Relaxed structures: InAs/In0.75Ga0.25As on In0.75Al0.25As(001)

Each layer is strained to the substrate's lattice, and an alloy is one quasirandom cell.

A superlattice of the two layers (As48Ga5In43), relaxed in r2SCAN:
96
Lattice="8.4584 0 0 0 8.4584 0 0 0 36.5479" pbc="T T T"
In 0.005 4.232 0.838
In 0.005 8.453 0.795
In 4.224 8.454 0.841
In 4.224 4.231 0.852
As 2.11 4.23 2.392
As 6.348 4.231 2.382
As 2.102 8.456 2.373
As 6.356 8.454 2.363
In 2.11 2.11 3.925
In 6.349 2.11 3.917
In 2.11 6.347 3.928
In 6.349 6.347 3.922
As 4.232 2.112 5.463
As 8.457 2.113 5.473
As 4.231 6.346 5.465
As 8.457 6.344 5.475
In 0 0 7.018
In 4.23 0 7.012
In 0 4.228 7.018
In 4.23 4.228 7.012
As 2.116 0 8.559
As 6.343 0 8.56
As 2.116 4.229 8.562
As 6.344 4.229 8.564
In 2.114 2.111 10.107
In 6.345 2.111 10.108
In 2.114 6.347 10.108
In 6.346 6.347 10.108
As 0.001 2.104 11.658
As 4.23 2.11 11.65
As 4.23 6.348 11.651
As 0.001 6.355 11.659
In 0 0.001 13.229
In 4.231 0.001 13.204
In 0 4.229 13.187
In 4.231 4.229 13.187
As 2.114 4.23 14.726
As 6.346 4.229 14.729
As 2.132 0 14.77
As 6.329 0.001 14.773
In 2.135 2.136 16.295
In 6.326 2.136 16.3
In 2.135 6.323 16.296
In 6.325 6.323 16.299
As 0.005 2.116 17.817
As 0.003 6.343 17.811
As 4.227 2.219 17.882
As 4.229 6.24 17.877
Ga 4.229 4.232 19.323
In 4.228 8.455 19.308
In 0.004 4.233 19.356
In 0.004 8.456 19.355
As 2.236 4.242 20.786
As 6.226 4.234 20.77
As 2.14 8.444 20.873
As 6.321 8.453 20.858
In 2.185 2.134 22.357
In 6.277 2.134 22.352
In 2.188 6.323 22.406
In 6.28 6.323 22.369
As 8.457 2.126 23.788
As 8.443 6.335 23.836
As 4.234 2.116 24.003
As 4.258 6.344 24.05
In 8.433 0.023 25.347
In 8.434 4.209 25.344
Ga 4.248 0.024 25.372
Ga 4.249 4.208 25.364
As 2.209 4.228 26.726
As 2.217 0.002 26.755
As 6.234 0.099 26.845
As 6.245 4.136 26.817
In 2.165 2.132 28.28
Ga 6.277 2.137 28.274
In 2.178 6.327 28.278
In 6.285 6.33 28.278
As 8.352 2.117 29.63
As 0.002 6.347 29.724
As 4.323 2.208 29.801
As 4.233 6.247 29.897
In 8.434 0.028 31.226
In 8.439 4.206 31.224
In 4.249 0.023 31.281
Ga 4.254 4.205 31.273
As 2.204 4.202 32.665
As 6.258 4.223 32.713
As 2.098 0.019 32.763
As 6.357 0.003 32.812
In 2.132 6.314 34.249
In 2.129 2.138 34.289
In 6.33 2.139 34.308
In 6.331 6.316 34.297
As 0.005 2.136 35.824
As 0.015 6.319 35.805
As 4.217 6.338 35.838
As 4.224 2.118 35.856
